Relaxed crystal structures

K2NiP2 (Cmcm), relaxed in PBE:
{"group": "Cmcm", "cell": {"a": 10.258, "b": 9.451, "c": 5.438}, "sites": [["K", "8g", 0.2058, 0.3834, 0.25], ["Ni", "4c", 0, 0.0303, 0.25], ["P", "8f", 0, 0.1919, 0.5455]]}

K2NiP2 (Cmcm), relaxed in PBE:
{"group": "Cmcm", "cell": {"a": 6.445, "b": 13.886, "c": 5.621}, "sites": [["K", "4c", 0, 0.7867, 0.25], ["K", "4c", 0, 0.4176, 0.25], ["Ni", "4a", 0, 0, 0], ["P", "8g", 0.1699, 0.0997, 0.25]]}

Cs2TiP2 (Ibam), relaxed in PBE:
{"group": "Ibam", "cell": {"a": 7.79, "b": 14.234, "c": 6.498}, "sites": [["Cs", "8j", 0.1521, 0.3469, 0], ["Ti", "4a", 0, 0, 0.25], ["P", "8j", 0.1609, 0.0885, 0]]}

Cs2HfP2 (Ibam), relaxed in PBE:
{"group": "Ibam", "cell": {"a": 7.926, "b": 14.285, "c": 6.749}, "sites": [["Cs", "8j", 0.1416, 0.3459, 0], ["Hf", "4a", 0, 0, 0.25], ["P", "8j", 0.1711, 0.092, 0]]}

CsCaP (P4/nmm), relaxed in PBE:
{"group": "P4/nmm", "origin": 2, "cell": {"a": 5.103, "c": 8.138}, "sites": [["Cs", "2c", 0.25, 0.25, 0.6276], ["Ca", "2a", 0.75, 0.25, 0], ["P", "2c", 0.25, 0.25, 0.1717]]}

CsMgP (P63/mmc), relaxed in PBE:
{"group": "P6_3/mmc", "cell": {"a": 4.408, "c": 11.761}, "sites": [["Cs", "2a", 0, 0, 0], ["Mg", "2c", "1/3", "2/3", 0.25], ["P", "2d", "1/3", "2/3", 0.75]]}
